Relaxed crystal structures

Lu2InC (P63/mmc), relaxed in r2SCAN:
{"group": "P6_3/mmc", "cell": {"a": 3.496, "c": 15.824}, "sites": [["Lu", "4f", "1/3", "2/3", 0.5821], ["In", "2c", "1/3", "2/3", 0.25], ["C", "2a", 0, 0, 0]]}

Ti3InC2 (P63/mmc), relaxed in r2SCAN:
{"group": "P6_3/mmc", "cell": {"a": 3.118, "c": 19.08}, "sites": [["Ti", "2a", 0, 0, 0], ["Ti", "4f", "1/3", "2/3", 0.122], ["In", "2b", 0, 0, 0.25], ["C", "4f", "1/3", "2/3", 0.5678]]}

Ti5InC4 (R-3m), relaxed in r2SCAN:
{"group": "R-3m", "cell": {"a": 3.101, "c": 43.499}, "sites": [["In", "3a", 0, 0, 0], ["Ti", "3b", 0, 0, 0.5], ["Ti", "6c", 0, 0, 0.1112], ["Ti", "6c", 0, 0, 0.2773], ["C", "6c", 0, 0, 0.1954], ["C", "6c", 0, 0, 0.4131]]}

LuTi4C5 (R-3m), relaxed in r2SCAN:
{"group": "R-3m", "cell": {"a": 3.126, "c": 38.586}, "sites": [["Lu", "3a", 0, 0, 0], ["C", "3b", 0, 0, 0.5], ["C", "6c", 0, 0, 0.1027], ["C", "6c", 0, 0, 0.2943], ["Ti", "6c", 0, 0, 0.1988], ["Ti", "6c", 0, 0, 0.4034]]}

Ti5InC4 (R3m), relaxed in r2SCAN:
{"group": "R3m", "cell": {"a": 3.099, "c": 43.626}, "sites": [["In", "3a", 0, 0, 0.3315], ["Ti", "3a", 0, 0, 0.0546], ["Ti", "3a", 0, 0, 0.7763], ["Ti", "3a", 0, 0, 0.4983], ["Ti", "3a", 0, 0, 0.2202], ["Ti", "3a", 0, 0, 0.9418], ["C", "3a", 0, 0, 0.4118], ["C", "3a", 0, 0, 0.1364], ["C", "3a", 0, 0, 0.8603], ["C", "3a", 0, 0, 0.5851]]}

V5InC4 (R-3m), relaxed in r2SCAN:
{"group": "R-3m", "cell": {"a": 2.958, "c": 42.159}, "sites": [["In", "3a", 0, 0, 0], ["V", "3b", 0, 0, 0.5], ["V", "6c", 0, 0, 0.1102], ["V", "6c", 0, 0, 0.2763], ["C", "6c", 0, 0, 0.195], ["C", "6c", 0, 0, 0.4139]]}

Ti5InC4 (R3m), relaxed in r2SCAN:
{"group": "R3m", "cell": {"a": 3.094, "c": 44.219}, "sites": [["In", "3a", 0, 0, 0.6667], ["Ti", "3a", 0, 0, 0.0551], ["Ti", "3a", 0, 0, 0.7756], ["Ti", "3a", 0, 0, 0.4968], ["Ti", "3a", 0, 0, 0.5574], ["Ti", "3a", 0, 0, 0.945], ["C", "3a", 0, 0, 0.4121], ["C", "3a", 0, 0, 0.1366], ["C", "3a", 0, 0, 0.8618], ["C", "3a", 0, 0, 0.2545]]}

TiC (P63/mmc), no spin, relaxed in r2SCAN:
{"group": "P6_3/mmc", "cell": {"a": 3.048, "c": 15.429}, "sites": [["Ti", "2a", 0, 0, 0], ["Ti", "4f", "1/3", "2/3", 0.1614], ["C", "2b", 0, 0, 0.25], ["C", "4f", "1/3", "2/3", 0.5824]]}

Ti3InC (Pm-3m), relaxed in r2SCAN:
{"group": "Pm-3m", "cell": {"a": 4.232}, "sites": [["In", "1a", 0, 0, 0], ["C", "1b", 0.5, 0.5, 0.5], ["Ti", "3c", 0, 0.5, 0.5]]}
